Relaxed structures: Fm-3m Cu(100) on Fm-3m NaI(100)

13 cells of Cu(100) on 4 of NaI(100), with [05-1] along [011]; the film is strained by −0.8% and −0.8% in the plane and +1.1% along its normal. The learned potential PET-MAD placed the film on the substrate, for up to three pairs of terminations. DFT then relaxed up to 6 Å on each side of the interface, with the rest of the substrate held and the rest of the film rigid, and the same atoms of each slab alone.

The interface (Cu91I24Na24), relaxed in r2SCAN+rVV10:
139
Lattice="9.0239 0 0 0 9.0239 0 0 0 43.2" pbc="T T F"
I 0.006 4.511 6.935
I 4.518 4.511 6.935
I 0.006 9.023 6.935
I 4.518 9.023 6.935
Na 2.263 2.256 7.108
Na 6.775 2.256 7.108
Na 2.263 6.768 7.108
Na 6.775 6.768 7.108
Na 0.012 0.005 10.145
Na 4.524 0.005 10.145
Na 0.012 4.517 10.145
Na 4.524 4.517 10.145
I 2.259 2.257 10.21
I 6.771 2.257 10.21
I 2.259 6.769 10.21
I 6.771 6.769 10.21
I 0 0 13.367
I 4.512 0 13.367
Na 2.256 2.256 13.367
Na 6.768 2.256 13.367
I 0 4.512 13.367
I 4.512 4.512 13.367
Na 2.256 6.768 13.367
Na 6.768 6.768 13.367
Na 0 0 16.558
Na 4.512 0 16.558
I 2.256 2.256 16.558
I 6.768 2.256 16.558
Na 0 4.512 16.558
Na 4.512 4.512 16.558
I 2.256 6.768 16.558
I 6.768 6.768 16.558
Na 2.263 2.243 19.704
Na 6.776 2.25 19.694
I 0.014 4.501 19.74
Na 2.267 6.764 19.704
Na 6.779 6.754 19.692
I 0.007 9.013 19.72
I 4.523 9.017 19.727
I 4.516 4.505 19.75
Na 4.546 0.001 22.902
I 2.264 2.213 22.879
I 6.789 2.248 22.854
Na 0.047 4.486 22.932
I 6.786 6.748 22.852
I 2.268 6.785 22.881
Na 9.022 8.996 22.888
Na 4.497 4.507 22.957
Cu 6.557 1.602 25.619
Cu 7.265 7.183 25.618
Cu 3.114 0.92 25.687
Cu 1.003 2.308 25.652
Cu 4.482 3.025 25.729
Cu 7.954 3.707 25.723
Cu 2.4 4.393 25.709
Cu 5.861 5.084 25.721
Cu 0.311 5.759 25.734
Cu 3.79 6.472 25.681
Cu 1.683 7.866 25.652
Cu 8.649 0.23 25.766
Cu 5.164 8.556 25.757
Cu 1.369 0.579 27.441
Cu 4.834 1.28 27.447
Cu 0.671 4.032 27.448
Cu 8.989 7.507 27.444
Cu 3.422 8.203 27.445
Cu 6.908 8.905 27.448
Cu 8.294 1.964 27.45
Cu 2.741 2.649 27.462
Cu 6.225 3.343 27.458
Cu 4.126 4.749 27.452
Cu 7.592 5.445 27.455
Cu 2.048 6.136 27.461
Cu 5.527 6.826 27.457
Cu 8.648 0.226 29.245
Cu 3.096 0.918 29.247
Cu 6.565 1.612 29.247
Cu 1.006 2.305 29.248
Cu 4.481 3.007 29.249
Cu 7.954 3.701 29.248
Cu 2.396 4.393 29.25
Cu 5.866 5.086 29.249
Cu 0.312 5.777 29.247
Cu 3.787 6.479 29.249
Cu 7.257 7.175 29.247
Cu 1.696 7.867 29.248
Cu 5.17 8.561 29.246
Cu 1.356 0.575 31.049
Cu 4.826 1.269 31.049
Cu 8.297 1.963 31.049
Cu 2.744 2.658 31.049
Cu 6.215 3.352 31.049
Cu 0.661 4.046 31.049
Cu 4.132 4.74 31.049
Cu 7.603 5.434 31.049
Cu 2.05 6.128 31.049
Cu 5.521 6.822 31.049
Cu 8.991 7.517 31.049
Cu 3.438 8.211 31.049
Cu 6.909 8.905 31.049
Cu 8.644 0.229 32.824
Cu 3.091 0.923 32.824
Cu 6.562 1.617 32.824
Cu 1.008 2.311 32.824
Cu 4.479 3.005 32.824
Cu 7.95 3.7 32.824
Cu 2.397 4.394 32.824
Cu 5.867 5.088 32.824
Cu 0.314 5.782 32.824
Cu 3.785 6.476 32.824
Cu 7.256 7.17 32.824
Cu 1.702 7.864 32.824
Cu 5.173 8.559 32.824
Cu 1.353 0.574 34.619
Cu 4.824 1.268 34.619
Cu 8.295 1.962 34.619
Cu 2.741 2.656 34.619
Cu 6.212 3.35 34.619
Cu 0.659 4.044 34.619
Cu 4.13 4.739 34.619
Cu 7.601 5.433 34.619
Cu 2.047 6.127 34.619
Cu 5.518 6.821 34.619
Cu 8.989 7.515 34.619
Cu 3.436 8.209 34.619
Cu 6.906 8.903 34.619
Cu 8.642 0.226 36.357
Cu 3.089 0.92 36.357
Cu 6.559 1.614 36.357
Cu 1.006 2.308 36.357
Cu 4.477 3.002 36.357
Cu 7.948 3.696 36.357
Cu 2.395 4.391 36.357
Cu 5.865 5.085 36.357
Cu 0.312 5.779 36.357
Cu 3.783 6.473 36.357
Cu 7.254 7.167 36.357
Cu 1.7 7.861 36.357
Cu 5.171 8.556 36.357

The strained slab of Fm-3m Cu(100) alone (Cu91), relaxed in r2SCAN+rVV10:
91
Lattice="9.0239 0 0 0 9.0239 0 0 0 24" pbc="T T F"
Cu 8.643 0.23 6.668
Cu 3.092 0.923 6.668
Cu 6.56 1.617 6.668
Cu 1.009 2.311 6.668
Cu 4.479 3.007 6.668
Cu 7.949 3.698 6.668
Cu 2.396 4.394 6.668
Cu 5.868 5.089 6.668
Cu 0.314 5.781 6.668
Cu 3.784 6.475 6.668
Cu 7.257 7.17 6.668
Cu 1.702 7.865 6.668
Cu 5.173 8.557 6.668
Cu 1.356 0.576 8.414
Cu 4.826 1.27 8.414
Cu 8.297 1.964 8.414
Cu 2.744 2.658 8.414
Cu 6.214 3.353 8.415
Cu 0.661 4.046 8.415
Cu 4.132 4.741 8.415
Cu 7.603 5.435 8.415
Cu 2.049 6.129 8.414
Cu 5.52 6.823 8.415
Cu 8.991 7.518 8.414
Cu 3.438 8.211 8.414
Cu 6.908 8.906 8.415
Cu 8.644 0.229 10.207
Cu 3.091 0.923 10.207
Cu 6.562 1.617 10.207
Cu 1.009 2.311 10.207
Cu 4.479 3.006 10.207
Cu 7.95 3.7 10.207
Cu 2.397 4.394 10.207
Cu 5.868 5.088 10.207
Cu 0.315 5.782 10.207
Cu 3.785 6.476 10.207
Cu 7.256 7.171 10.207
Cu 1.703 7.865 10.207
Cu 5.173 8.559 10.207
Cu 1.356 0.576 12.001
Cu 4.827 1.27 12.001
Cu 8.298 1.964 12.001
Cu 2.745 2.659 12.001
Cu 6.215 3.353 12.001
Cu 0.662 4.047 12.001
Cu 4.133 4.741 12.001
Cu 7.604 5.435 12.001
Cu 2.05 6.129 12.001
Cu 5.521 6.824 12.001
Cu 8.992 7.518 12.001
Cu 3.439 8.212 12.001
Cu 6.91 8.906 12.001
Cu 8.645 0.23 13.776
Cu 3.091 0.924 13.776
Cu 6.562 1.618 13.776
Cu 1.009 2.312 13.776
Cu 4.48 3.006 13.776
Cu 7.95 3.701 13.776
Cu 2.397 4.395 13.776
Cu 5.868 5.089 13.776
Cu 0.315 5.783 13.776
Cu 3.786 6.477 13.776
Cu 7.256 7.171 13.776
Cu 1.703 7.865 13.776
Cu 5.174 8.56 13.776
Cu 1.354 0.575 15.571
Cu 4.824 1.269 15.571
Cu 8.295 1.963 15.571
Cu 2.742 2.657 15.571
Cu 6.213 3.351 15.571
Cu 0.66 4.045 15.571
Cu 4.13 4.74 15.571
Cu 7.601 5.434 15.571
Cu 2.048 6.128 15.571
Cu 5.519 6.822 15.571
Cu 8.989 7.516 15.571
Cu 3.436 8.21 15.571
Cu 6.907 8.905 15.571
Cu 8.643 0.227 17.31
Cu 3.089 0.921 17.31
Cu 6.56 1.615 17.31
Cu 1.007 2.309 17.31
Cu 4.478 3.003 17.31
Cu 7.948 3.698 17.31
Cu 2.395 4.392 17.31
Cu 5.866 5.086 17.31
Cu 0.313 5.78 17.31
Cu 3.784 6.474 17.31
Cu 7.254 7.168 17.31
Cu 1.701 7.862 17.31
Cu 5.172 8.557 17.31
